Relaxed structures from a DFT study of these cases:
- Si3H8 adsorbed on bare Si(100), with buckled dimers (p(2×2))
- the reaction Si3H8 → Si2H5* + SiH3* on bare Si(100), with buckled dimers (p(2×2))
- the reaction Si3H8 → SiH(SiH3)2* + H* on bare Si(100), with buckled dimers (p(2×2))
- the reaction Si3H8 → SiH2(SiH3)* + SiH3* on bare Si(100), with buckled dimers (p(2×2))

They can include metastable forms and reference structures, such as a clean host or a free molecule. Learned potentials proposed many of the starting structures, and made any amorphous part.

A slab (H24Si59), relaxed in r2SCAN+rVV10 with the first 32 atoms held:
83
Lattice="10.8715 0 0 0 10.8715 0 0 0 30" pbc="T T F"
H 0.814 0.798 6.007
H 6.227 0.815 6
H 1.92 1.904 6.007
H 7.338 1.927 6
H 3.515 3.532 6.007
H 8.969 3.509 6
H 4.622 4.638 6.007
H 10.08 4.62 6
H 6.25 6.233 6.007
H 0.791 6.251 6
H 7.356 7.339 6.007
H 1.903 7.362 6
H 3.533 8.945 6
H 8.951 8.968 6.007
H 4.644 10.056 6
H 10.057 10.074 6.007
Si 0 0 6.928
Si 5.436 0 6.928
Si 2.718 2.718 6.928
Si 8.154 2.718 6.928
Si 0 5.436 6.928
Si 5.436 5.436 6.928
Si 2.718 8.154 6.928
Si 8.154 8.154 6.928
Si 4.077 1.359 8.287
Si 9.513 1.359 8.287
Si 1.359 4.077 8.287
Si 6.795 4.077 8.287
Si 4.077 6.795 8.287
Si 9.513 6.795 8.287
Si 1.359 9.513 8.287
Si 6.795 9.513 8.287
Si 8.143 0.008 9.646
Si 5.481 2.672 9.644
Si 10.823 2.765 9.638
Si 8.166 5.425 9.643
Si 2.708 5.451 9.642
Si 0.045 8.11 9.646
Si 5.391 8.198 9.642
Si 2.728 10.862 9.645
Si 1.333 1.385 10.895
Si 4.099 4.062 10.897
Si 6.776 6.816 10.9
Si 9.536 9.494 10.909
Si 6.815 1.334 11.1
Si 9.491 4.098 11.099
Si 1.382 6.775 11.1
Si 4.057 9.531 11.098
Si 0.005 0 12.228
Si 2.714 2.73 12.207
Si 5.446 5.432 12.227
Si 8.154 8.15 12.231
Si 8.163 2.706 12.504
Si 0.009 5.429 12.504
Si 2.722 8.153 12.511
Si 5.43 10.869 12.507
Si 4.04 1.516 13.712
Si 1.215 9.532 13.743
Si 9.682 1.37 13.767
Si 1.351 3.912 13.761
Si 6.648 4.053 13.759
Si 4.233 6.786 13.756
Si 9.524 6.937 13.757
Si 6.796 9.362 13.762
Si 3.41 4.725 14.479
Si 7.473 6.105 14.485
Si 8.86 10.184 14.476
Si 2.065 0.654 14.654
Si 4.973 3.138 15.19
Si 5.905 7.68 15.202
Si 10.429 8.613 15.19
Si 0.422 2.301 15.274
H 4.745 10.431 15.889
H 2.446 0.212 16.304
H 2.668 7.463 16.453
Si 3.723 10.442 16.96
Si 2.979 8.321 17.622
H 1.761 8.521 18.446
H 3.389 2.328 18.485
H 4.04 7.704 18.456
H 5.661 1.446 18.615
Si 4.218 1.115 18.664
H 3.893 0.486 19.971

A slab (H24Si59), relaxed in r2SCAN+rVV10 with the first 32 atoms held:
83
Lattice="10.8715 0 0 0 10.8715 0 0 0 30" pbc="T T F"
H 0.814 0.798 6.007
H 6.227 0.815 6
H 1.92 1.904 6.007
H 7.338 1.927 6
H 3.515 3.532 6.007
H 8.969 3.509 6
H 4.622 4.638 6.007
H 10.08 4.62 6
H 6.25 6.233 6.007
H 0.791 6.251 6
H 7.356 7.339 6.007
H 1.903 7.362 6
H 3.533 8.945 6
H 8.951 8.968 6.007
H 4.644 10.056 6
H 10.057 10.074 6.007
Si 0 0 6.928
Si 5.436 0 6.928
Si 2.718 2.718 6.928
Si 8.154 2.718 6.928
Si 0 5.436 6.928
Si 5.436 5.436 6.928
Si 2.718 8.154 6.928
Si 8.154 8.154 6.928
Si 4.077 1.359 8.287
Si 9.513 1.359 8.287
Si 1.359 4.077 8.287
Si 6.795 4.077 8.287
Si 4.077 6.795 8.287
Si 9.513 6.795 8.287
Si 1.359 9.513 8.287
Si 6.795 9.513 8.287
Si 8.147 0.007 9.648
Si 5.474 2.68 9.641
Si 10.83 2.76 9.638
Si 8.168 5.422 9.644
Si 2.697 5.464 9.641
Si 0.042 8.116 9.649
Si 5.398 8.185 9.644
Si 2.73 10.855 9.643
Si 1.331 1.368 10.896
Si 4.079 4.065 10.888
Si 6.78 6.802 10.916
Si 9.537 9.496 10.924
Si 6.813 1.344 11.088
Si 9.506 4.103 11.093
Si 1.375 6.79 11.111
Si 4.057 9.515 11.091
Si 0.007 0.001 12.25
Si 2.673 2.754 12.185
Si 5.4 5.446 12.221
Si 8.151 8.15 12.244
Si 8.187 2.695 12.485
Si 0.012 5.431 12.513
Si 2.722 8.164 12.531
Si 5.441 10.858 12.479
Si 3.955 1.437 13.626
Si 1.382 3.924 13.745
Si 6.728 4.13 13.698
Si 9.699 1.389 13.786
Si 4.205 6.751 13.761
Si 9.539 6.953 13.774
Si 6.806 9.381 13.764
Si 1.232 9.568 13.766
Si 7.467 6.195 14.505
Si 8.869 10.206 14.487
Si 2.089 0.638 14.849
Si 4.847 3.265 14.832
Si 3.154 4.969 14.915
Si 5.861 7.72 15.183
Si 10.439 8.635 15.189
Si 0.423 2.358 15.276
Si 3.109 0.084 16.848
H 6.306 1.172 16.877
Si 5.323 2.283 16.874
H 4.241 9.992 16.869
H 3.944 1.487 17.167
Si 2.692 5.386 17.17
H 1.502 6.263 17.32
H 3.861 6.041 17.816
H 2.442 4.105 17.888
H 2.432 0.085 18.172
H 5.376 3.016 18.165

A slab (H24Si59), relaxed in r2SCAN+rVV10 with the first 32 atoms held:
83
Lattice="10.8715 0 0 0 10.8715 0 0 0 30" pbc="T T F"
H 0.814 0.798 6.007
H 6.227 0.815 6
H 1.92 1.904 6.007
H 7.338 1.927 6
H 3.515 3.532 6.007
H 8.969 3.509 6
H 4.622 4.638 6.007
H 10.08 4.62 6
H 6.25 6.233 6.007
H 0.791 6.251 6
H 7.356 7.339 6.007
H 1.903 7.362 6
H 3.533 8.945 6
H 8.951 8.968 6.007
H 4.644 10.056 6
H 10.057 10.074 6.007
Si 0 0 6.928
Si 5.436 0 6.928
Si 2.718 2.718 6.928
Si 8.154 2.718 6.928
Si 0 5.436 6.928
Si 5.436 5.436 6.928
Si 2.718 8.154 6.928
Si 8.154 8.154 6.928
Si 4.077 1.359 8.287
Si 9.513 1.359 8.287
Si 1.359 4.077 8.287
Si 6.795 4.077 8.287
Si 4.077 6.795 8.287
Si 9.513 6.795 8.287
Si 1.359 9.513 8.287
Si 6.795 9.513 8.287
Si 8.147 0.007 9.644
Si 5.482 2.672 9.64
Si 10.827 2.763 9.644
Si 2.705 5.449 9.639
Si 8.164 5.426 9.646
Si 0.048 8.106 9.641
Si 5.391 8.199 9.644
Si 2.729 10.862 9.646
Si 1.336 1.379 10.906
Si 4.095 4.059 10.89
Si 6.776 6.819 10.905
Si 9.539 9.486 10.9
Si 6.817 1.337 11.094
Si 9.495 4.1 11.101
Si 1.382 6.773 11.099
Si 4.054 9.531 11.101
Si 2.718 2.728 12.219
Si 5.426 5.437 12.219
Si 8.158 8.152 12.229
Si 0.003 10.867 12.229
Si 8.156 2.715 12.5
Si 10.87 5.444 12.511
Si 2.71 8.155 12.511
Si 5.439 10.869 12.5
Si 9.66 1.34 13.737
Si 4.075 1.509 13.736
Si 6.644 4.079 13.735
Si 6.813 9.364 13.738
Si 1.358 3.931 13.762
Si 4.224 6.796 13.763
Si 9.529 6.963 13.774
Si 1.191 9.496 13.775
Si 2.023 0.68 14.471
Si 3.417 4.737 14.505
Si 7.472 6.132 14.469
Si 8.798 10.227 14.648
Si 0.45 2.248 15.184
Si 5.005 3.149 15.194
Si 5.906 7.704 15.189
Si 10.438 8.587 15.286
H 8.276 3.387 16.14
H 4.769 10.745 16.137
H 8.207 10.823 16.221
Si 5.298 0.014 17.517
Si 7.579 0.575 17.505
Si 8.133 2.858 17.518
H 4.576 1.106 18.219
H 7.039 3.577 18.219
H 9.405 3.04 18.26
H 5.119 9.612 18.255
H 8.315 10.712 18.568

A slab (H24Si59), relaxed in r2SCAN+rVV10 with the first 32 atoms held:
83
Lattice="10.8715 0 0 0 10.8715 0 0 0 30" pbc="T T F"
H 0.814 0.798 6.007
H 6.227 0.815 6
H 1.92 1.904 6.007
H 7.338 1.927 6
H 3.515 3.532 6.007
H 8.969 3.509 6
H 4.622 4.638 6.007
H 10.08 4.62 6
H 6.25 6.233 6.007
H 0.791 6.251 6
H 7.356 7.339 6.007
H 1.903 7.362 6
H 3.533 8.945 6
H 8.951 8.968 6.007
H 4.644 10.056 6
H 10.057 10.074 6.007
Si 0 0 6.928
Si 5.436 0 6.928
Si 2.718 2.718 6.928
Si 8.154 2.718 6.928
Si 0 5.436 6.928
Si 5.436 5.436 6.928
Si 2.718 8.154 6.928
Si 8.154 8.154 6.928
Si 4.077 1.359 8.287
Si 9.513 1.359 8.287
Si 1.359 4.077 8.287
Si 6.795 4.077 8.287
Si 4.077 6.795 8.287
Si 9.513 6.795 8.287
Si 1.359 9.513 8.287
Si 6.795 9.513 8.287
Si 8.136 0.019 9.638
Si 5.478 2.675 9.636
Si 10.831 2.754 9.648
Si 2.713 5.44 9.649
Si 8.169 5.432 9.644
Si 0.049 8.105 9.637
Si 5.4 8.195 9.646
Si 2.719 10.861 9.648
Si 1.344 1.383 10.931
Si 4.104 4.047 10.91
Si 6.776 6.808 10.92
Si 9.532 9.496 10.876
Si 6.809 1.347 11.092
Si 9.498 4.103 11.088
Si 1.379 6.774 11.097
Si 4.051 9.529 11.086
Si 5.436 5.436 12.238
Si 8.173 8.173 12.22
Si 10.854 10.847 12.23
Si 2.712 2.729 12.253
Si 5.4 0.026 12.482
Si 8.129 2.756 12.486
Si 0.03 5.406 12.505
Si 2.75 8.121 12.499
Si 9.651 1.42 13.724
Si 4.195 6.702 13.744
Si 9.473 6.865 13.722
Si 6.739 9.376 13.716
Si 1.293 9.538 13.729
Si 4.096 1.538 13.787
Si 1.444 3.97 13.771
Si 6.612 4.057 13.789
Si 2.038 0.744 14.48
Si 7.397 6.12 14.48
Si 8.702 10.328 14.456
Si 3.263 4.9 14.962
Si 10.343 8.68 14.958
Si 5.845 7.709 15.149
Si 0.452 2.297 15.158
Si 4.975 3.173 15.282
H 1.977 7.179 16.629
Si 2.607 5.869 16.988
Si 10.398 8.583 17.306
H 10.665 4.517 17.638
H 3.816 6.192 17.796
H 10.388 7.185 17.797
H 0.716 9.302 17.823
H 9.167 9.266 17.786
Si 1.11 4.649 18.311
H 1.65 3.293 18.584
H 0.906 5.352 19.606

A slab (H24Si59), relaxed in r2SCAN+rVV10 with the first 32 atoms held:
83
Lattice="10.8715 0 0 0 10.8715 0 0 0 30" pbc="T T F"
H 0.814 0.798 6.007
H 6.227 0.815 6
H 1.92 1.904 6.007
H 7.338 1.927 6
H 3.515 3.532 6.007
H 8.969 3.509 6
H 4.622 4.638 6.007
H 10.08 4.62 6
H 6.25 6.233 6.007
H 0.791 6.251 6
H 7.356 7.339 6.007
H 1.903 7.362 6
H 3.533 8.945 6
H 8.951 8.968 6.007
H 4.644 10.056 6
H 10.057 10.074 6.007
Si 0 0 6.928
Si 5.436 0 6.928
Si 2.718 2.718 6.928
Si 8.154 2.718 6.928
Si 0 5.436 6.928
Si 5.436 5.436 6.928
Si 2.718 8.154 6.928
Si 8.154 8.154 6.928
Si 4.077 1.359 8.287
Si 9.513 1.359 8.287
Si 1.359 4.077 8.287
Si 6.795 4.077 8.287
Si 4.077 6.795 8.287
Si 9.513 6.795 8.287
Si 1.359 9.513 8.287
Si 6.795 9.513 8.287
Si 8.144 0.01 9.645
Si 5.481 2.674 9.641
Si 10.829 2.763 9.641
Si 2.707 5.447 9.647
Si 8.163 5.427 9.644
Si 0.047 8.109 9.643
Si 5.391 8.197 9.641
Si 2.729 10.859 9.644
Si 1.339 1.378 10.901
Si 4.1 4.056 10.903
Si 6.769 6.814 10.904
Si 9.536 9.491 10.903
Si 6.814 1.339 11.095
Si 9.496 4.1 11.093
Si 1.38 6.778 11.103
Si 4.055 9.527 11.096
Si -0.001 0.003 12.231
Si 2.712 2.718 12.22
Si 5.426 5.446 12.232
Si 8.153 8.154 12.226
Si 8.159 2.72 12.493
Si 10.87 5.438 12.507
Si 2.718 8.156 12.516
Si 5.435 10.865 12.495
Si 4.068 1.49 13.742
Si 1.362 3.916 13.731
Si 6.665 4.089 13.74
Si 9.662 1.372 13.759
Si 4.228 6.789 13.761
Si 9.513 6.948 13.761
Si 6.794 9.365 13.756
Si 1.211 9.522 13.767
Si 2.013 0.711 14.509
Si 7.451 6.145 14.493
Si 8.852 10.183 14.489
Si 3.33 4.808 14.662
Si 4.996 3.159 15.148
Si 0.433 2.298 15.215
Si 5.877 7.718 15.214
Si 10.421 8.608 15.212
H 2.702 5.123 16.233
H 3.108 1.736 17.097
H 6.489 1.048 17.312
H 4.801 5.607 17.352
Si 3.538 4.859 17.56
H 6.889 3.372 17.912
Si 3.82 2.598 18.079
Si 6.11 2.15 18.234
H 2.641 5.657 18.445
H 3.121 2.394 19.389
H 6.462 1.73 19.621

A slab (H24Si59), relaxed in r2SCAN+rVV10 with the first 32 atoms held:
83
Lattice="10.8715 0 0 0 10.8715 0 0 0 30" pbc="T T F"
H 0.814 0.797 6.007
H 6.227 0.815 6
H 1.92 1.904 6.007
H 7.338 1.927 6
H 3.515 3.532 6.007
H 8.969 3.509 6
H 4.622 4.638 6.007
H 10.08 4.62 6
H 6.25 6.233 6.007
H 0.791 6.251 6
H 7.356 7.339 6.007
H 1.903 7.362 6
H 3.533 8.945 6
H 8.951 8.968 6.007
H 4.644 10.056 6
H 10.057 10.074 6.007
Si 0 0 6.928
Si 5.436 0 6.928
Si 2.718 2.718 6.928
Si 8.154 2.718 6.928
Si 0 5.436 6.928
Si 5.436 5.436 6.928
Si 2.718 8.154 6.928
Si 8.154 8.154 6.928
Si 4.077 1.359 8.287
Si 9.513 1.359 8.287
Si 1.359 4.077 8.287
Si 6.795 4.077 8.287
Si 4.077 6.795 8.287
Si 9.513 6.795 8.287
Si 1.359 9.513 8.287
Si 6.795 9.513 8.287
Si 8.15 0.007 9.649
Si 5.478 2.678 9.64
Si 10.825 2.762 9.639
Si 8.165 5.424 9.647
Si 2.699 5.462 9.64
Si 0.044 8.114 9.647
Si 5.399 8.182 9.647
Si 2.729 10.854 9.642
Si 1.329 1.37 10.891
Si 4.091 4.071 10.883
Si 6.778 6.8 10.925
Si 9.54 9.493 10.921
Si 6.82 1.345 11.091
Si 9.499 4.104 11.099
Si 1.373 6.784 11.11
Si 4.056 9.513 11.09
Si 2.672 2.763 12.166
Si 5.406 5.44 12.236
Si 8.156 8.152 12.245
Si 0.004 0.006 12.25
Si 8.174 2.71 12.502
Si 0.003 5.435 12.518
Si 2.724 8.152 12.527
Si 5.444 10.857 12.47
Si 3.989 1.471 13.606
Si 1.393 3.935 13.735
Si 6.699 4.117 13.741
Si 9.689 1.386 13.787
Si 4.198 6.74 13.768
Si 9.526 6.952 13.784
Si 6.803 9.381 13.762
Si 1.217 9.531 13.771
Si 7.452 6.188 14.52
Si 8.864 10.203 14.495
Si 2.038 0.687 14.641
Si 4.841 3.237 14.915
Si 3.159 4.956 14.931
Si 5.85 7.727 15.182
Si 10.429 8.627 15.216
Si 0.436 2.352 15.253
H 2.765 0.114 16.186
H 6.387 1.207 16.783
Si 5.221 2.123 16.938
Si 2.568 5.432 17.145
H 1.262 6.143 17.182
Si 3.404 0.724 17.475
H 3.601 6.287 17.786
H 2.451 4.175 17.933
H 5.445 2.979 18.135
H 2.264 1.377 18.155
H 3.8 10.349 18.179

A slab (H24Si59), relaxed in r2SCAN+rVV10 with the first 32 atoms held:
83
Lattice="10.8715 0 0 0 10.8715 0 0 0 30" pbc="T T F"
H 0.814 0.798 6.007
H 6.227 0.815 6
H 1.92 1.904 6.007
H 7.338 1.927 6
H 3.515 3.532 6.007
H 8.969 3.509 6
H 4.622 4.638 6.007
H 10.08 4.62 6
H 6.25 6.233 6.007
H 0.791 6.251 6
H 7.356 7.339 6.007
H 1.903 7.362 6
H 3.533 8.945 6
H 8.951 8.968 6.007
H 4.644 10.056 6
H 10.057 10.074 6.007
Si 0 0 6.928
Si 5.436 0 6.928
Si 2.718 2.718 6.928
Si 8.154 2.718 6.928
Si 0 5.436 6.928
Si 5.436 5.436 6.928
Si 2.718 8.154 6.928
Si 8.154 8.154 6.928
Si 4.077 1.359 8.287
Si 9.513 1.359 8.287
Si 1.359 4.077 8.287
Si 6.795 4.077 8.287
Si 4.077 6.795 8.287
Si 9.513 6.795 8.287
Si 1.359 9.513 8.287
Si 6.795 9.513 8.287
Si 8.151 0.008 9.649
Si 5.478 2.678 9.64
Si 10.825 2.762 9.638
Si 8.165 5.424 9.646
Si 2.698 5.462 9.639
Si 0.044 8.114 9.647
Si 5.399 8.183 9.645
Si 2.73 10.854 9.642
Si 1.33 1.37 10.891
Si 4.091 4.072 10.882
Si 6.777 6.801 10.922
Si 9.54 9.493 10.922
Si 6.82 1.346 11.091
Si 9.5 4.104 11.097
Si 1.373 6.785 11.11
Si 4.055 9.513 11.09
Si 2.672 2.763 12.167
Si 5.406 5.441 12.234
Si 8.154 8.152 12.243
Si 0.006 0.006 12.251
Si 8.175 2.71 12.501
Si 0.004 5.434 12.517
Si 2.725 8.152 12.527
Si 5.444 10.857 12.47
Si 3.988 1.471 13.607
Si 1.394 3.935 13.736
Si 6.699 4.118 13.737
Si 9.69 1.388 13.787
Si 4.2 6.741 13.768
Si 9.525 6.951 13.78
Si 6.803 9.38 13.761
Si 1.218 9.531 13.774
Si 7.45 6.189 14.516
Si 8.864 10.205 14.493
Si 2.037 0.689 14.645
Si 4.845 3.237 14.913
Si 3.161 4.955 14.931
Si 5.85 7.728 15.184
Si 10.425 8.626 15.21
Si 0.435 2.355 15.257
H 2.765 0.13 16.204
H 6.402 1.207 16.771
Si 5.238 2.124 16.934
Si 2.578 5.427 17.149
H 1.259 6.11 17.197
Si 3.416 0.74 17.489
H 3.6 6.304 17.78
H 2.495 4.17 17.94
H 5.476 2.985 18.126
H 2.289 1.409 18.173
H 3.808 10.369 18.202

A slab (H24Si59), relaxed in r2SCAN+rVV10 with the first 32 atoms held:
83
Lattice="10.8715 0 0 0 10.8715 0 0 0 30" pbc="T T F"
H 0.814 0.798 6.007
H 6.227 0.815 6
H 1.92 1.904 6.007
H 7.338 1.927 6
H 3.515 3.532 6.007
H 8.969 3.509 6
H 4.622 4.638 6.007
H 10.08 4.62 6
H 6.25 6.233 6.007
H 0.791 6.251 6
H 7.356 7.339 6.007
H 1.903 7.362 6
H 3.533 8.945 6
H 8.951 8.968 6.007
H 4.644 10.056 6
H 10.057 10.074 6.007
Si 0 0 6.928
Si 5.436 0 6.928
Si 2.718 2.718 6.928
Si 8.154 2.718 6.928
Si 0 5.436 6.928
Si 5.436 5.436 6.928
Si 2.718 8.154 6.928
Si 8.154 8.154 6.928
Si 4.077 1.359 8.287
Si 9.513 1.359 8.287
Si 1.359 4.077 8.287
Si 6.795 4.077 8.287
Si 4.077 6.795 8.287
Si 9.513 6.795 8.287
Si 1.359 9.513 8.287
Si 6.795 9.513 8.287
Si 8.147 0.001 9.649
Si 5.476 2.674 9.642
Si 10.846 2.756 9.641
Si 8.166 5.422 9.635
Si 2.695 5.452 9.644
Si 0.036 8.115 9.648
Si 5.388 8.202 9.632
Si 2.728 0.003 9.652
Si 1.349 1.394 10.94
Si 4.08 4.053 10.896
Si 6.785 6.828 10.882
Si 9.539 9.499 10.931
Si 6.808 1.328 11.09
Si 9.504 4.09 11.07
Si 1.368 6.781 11.102
Si 4.053 9.529 11.085
Si 5.418 5.458 12.169
Si 8.152 8.141 12.243
Si 2.757 2.728 12.282
Si 0.022 10.862 12.253
Si 8.198 2.684 12.459
Si 10.852 5.429 12.496
Si 2.694 8.181 12.496
Si 5.446 10.84 12.498
Si 6.725 4.136 13.604
Si 4.22 6.822 13.704
Si 9.67 1.342 13.77
Si 3.99 1.364 13.755
Si 1.284 3.905 13.782
Si 9.497 6.927 13.764
Si 6.778 9.327 13.77
Si 1.243 9.575 13.775
Si 3.269 4.848 14.446
Si 8.843 10.153 14.471
Si 7.481 6.095 14.652
Si 4.958 3.213 14.849
Si 2.169 0.513 14.986
Si 0.452 2.23 15.242
Si 10.431 8.602 15.154
Si 5.814 7.71 15.257
H 2.637 0.077 16.337
H 7.875 5.577 16.302
H 8.768 3.358 16.439
Si 5.593 3.372 17.102
Si 7.773 4.238 17.106
H 3.899 5.98 17.263
H 5.724 2.06 17.801
H 2.708 4.038 18.093
Si 4.008 4.76 18.111
H 8.289 4.711 18.417
H 4.343 5.155 19.503

A slab (H24Si59), relaxed in r2SCAN+rVV10 with the first 32 atoms held:
83
Lattice="10.8715 0 0 0 10.8715 0 0 0 30" pbc="T T F"
H 0.814 0.798 6.007
H 6.227 0.815 6
H 1.92 1.904 6.007
H 7.338 1.927 6
H 3.515 3.532 6.007
H 8.969 3.509 6
H 4.622 4.638 6.007
H 10.08 4.62 6
H 6.25 6.233 6.007
H 0.791 6.251 6
H 7.356 7.339 6.007
H 1.903 7.362 6
H 3.533 8.945 6
H 8.951 8.968 6.007
H 4.644 10.056 6
H 10.057 10.074 6.007
Si 0 0 6.928
Si 5.436 0 6.928
Si 2.718 2.718 6.928
Si 8.154 2.718 6.928
Si 0 5.436 6.928
Si 5.436 5.436 6.928
Si 2.718 8.154 6.928
Si 8.154 8.154 6.928
Si 4.077 1.359 8.287
Si 9.513 1.359 8.287
Si 1.359 4.077 8.287
Si 6.795 4.077 8.287
Si 4.077 6.795 8.287
Si 9.513 6.795 8.287
Si 1.359 9.513 8.287
Si 6.795 9.513 8.287
Si 5.477 2.672 9.645
Si 10.847 2.755 9.64
Si 8.168 5.421 9.634
Si 2.693 5.455 9.643
Si 5.389 8.202 9.634
Si 2.729 10.869 9.648
Si 8.146 0.001 9.652
Si 0.033 8.118 9.652
Si 1.346 1.381 10.93
Si 4.072 4.051 10.891
Si 6.785 6.826 10.88
Si 9.533 9.498 10.941
Si 6.808 1.326 11.097
Si 9.508 4.092 11.071
Si 1.371 6.787 11.104
Si 4.056 9.533 11.088
Si 5.411 5.458 12.157
Si 2.738 2.722 12.262
Si 8.138 8.142 12.254
Si 0.015 10.867 12.261
Si 8.204 2.681 12.461
Si 10.864 5.427 12.497
Si 2.698 8.191 12.501
Si 5.441 10.845 12.513
Si 6.733 4.146 13.59
Si 4.242 6.83 13.685
Si 3.973 1.379 13.757
Si 9.687 1.364 13.79
Si 1.304 3.889 13.756
Si 9.512 6.933 13.762
Si 6.779 9.334 13.794
Si 1.251 9.593 13.783
Si 3.252 4.898 14.528
Si 8.849 10.171 14.482
Si 7.488 6.105 14.616
Si 4.956 3.242 14.824
Si 2.144 0.55 14.999
Si 10.435 8.613 15.147
Si 0.437 2.283 15.289
Si 5.82 7.689 15.263
H 7.983 5.391 16.223
H 2.634 0.099 16.339
H 3.043 5.401 16.291
Si 5.411 3.563 17.111
Si 7.465 4.641 17.478
H 8.554 3.665 17.733
Si 3.589 4.914 17.678
H 5.428 2.355 17.983
H 2.444 4.148 18.227
H 3.813 6.162 18.443
H 7.436 5.698 18.517

A slab (H24Si59), relaxed in r2SCAN+rVV10 with the first 32 atoms held:
83
Lattice="10.8715 0 0 0 10.8715 0 0 0 30" pbc="T T F"
H 0.814 0.798 6.007
H 6.227 0.815 6
H 1.92 1.904 6.007
H 7.338 1.927 6
H 3.515 3.532 6.007
H 8.969 3.509 6
H 4.622 4.638 6.007
H 10.08 4.62 6
H 6.25 6.233 6.007
H 0.791 6.251 6
H 7.356 7.339 6.007
H 1.903 7.362 6
H 3.533 8.945 6
H 8.951 8.968 6.007
H 4.644 10.056 6
H 10.057 10.074 6.007
Si 0 0 6.928
Si 5.436 0 6.928
Si 2.718 2.718 6.928
Si 8.154 2.718 6.928
Si 0 5.436 6.928
Si 5.436 5.436 6.928
Si 2.718 8.154 6.928
Si 8.154 8.154 6.928
Si 4.077 1.359 8.287
Si 9.513 1.359 8.287
Si 1.359 4.077 8.287
Si 6.795 4.077 8.287
Si 4.077 6.795 8.287
Si 9.513 6.795 8.287
Si 1.359 9.513 8.287
Si 6.795 9.513 8.287
Si 8.148 0.007 9.648
Si 5.474 2.68 9.64
Si 10.83 2.76 9.638
Si 8.168 5.422 9.644
Si 2.697 5.464 9.641
Si 0.042 8.116 9.648
Si 5.398 8.185 9.644
Si 2.73 10.855 9.643
Si 1.331 1.368 10.895
Si 4.08 4.066 10.887
Si 6.779 6.802 10.916
Si 9.538 9.496 10.923
Si 6.814 1.344 11.088
Si 9.506 4.103 11.092
Si 1.375 6.79 11.11
Si 4.057 9.515 11.09
Si 0.007 0.001 12.249
Si 2.673 2.753 12.182
Si 5.399 5.447 12.221
Si 8.152 8.15 12.242
Si 8.187 2.695 12.485
Si 0.012 5.431 12.512
Si 2.722 8.164 12.53
Si 5.442 10.858 12.477
Si 3.956 1.438 13.624
Si 1.382 3.923 13.741
Si 6.728 4.13 13.698
Si 9.7 1.389 13.785
Si 4.204 6.752 13.762
Si 9.54 6.954 13.773
Si 6.806 9.38 13.763
Si 1.232 9.568 13.766
Si 7.467 6.195 14.504
Si 8.872 10.204 14.482
Si 2.092 0.638 14.849
Si 4.846 3.268 14.831
Si 3.152 4.97 14.913
Si 5.861 7.719 15.183
Si 10.44 8.633 15.191
Si 0.424 2.357 15.274
Si 3.118 0.085 16.845
H 6.318 1.184 16.869
Si 5.326 2.288 16.873
H 4.251 9.994 16.862
H 3.954 1.487 17.173
Si 2.64 5.369 17.162
H 1.36 6.113 17.289
H 3.722 6.157 17.812
H 2.517 4.079 17.896
H 2.447 0.081 18.171
H 5.384 3.017 18.165
